Relaxed crystal structures

ZnP2 (P63/mmc), relaxed in optB86b-vdW:
{"group": "P6_3/mmc", "cell": {"a": 3.358, "c": 9.825}, "sites": [["Zn", "2b", 0, 0, 0.25], ["P", "4f", "1/3", "2/3", 0.0667]]}

MgP2 (P63/mmc), no spin, relaxed in optB86b-vdW:
{"group": "P6_3/mmc", "cell": {"a": 3.377, "c": 10.493}, "sites": [["Mg", "2b", 0, 0, 0.25], ["P", "4f", "1/3", "2/3", 0.0636]]}

CdAs2 (P63/mmc), relaxed in optB86b-vdW:
{"group": "P6_3/mmc", "cell": {"a": 3.733, "c": 11.114}, "sites": [["Cd", "2b", 0, 0, 0.25], ["As", "4f", "1/3", "2/3", 0.0642]]}

CdP2 (P63/mmc), relaxed in optB86b-vdW:
{"group": "P6_3/mmc", "cell": {"a": 3.227, "c": 14.269}, "sites": [["Cd", "2b", 0, 0, 0.25], ["P", "4f", "1/3", "2/3", 0.0444]]}

CdP2 (P63/mmc), no spin, relaxed in optB86b-vdW:
{"group": "P6_3/mmc", "cell": {"a": 3.227, "c": 14.269}, "sites": [["Cd", "2b", 0, 0, 0.25], ["P", "4f", "1/3", "2/3", 0.0444]]}

HgAs2 (P63/mmc), relaxed in r2SCAN:
{"group": "P6_3/mmc", "cell": {"a": 3.571, "c": 15.261}, "sites": [["Hg", "2b", 0, 0, 0.25], ["As", "4f", "1/3", "2/3", 0.0451]]}
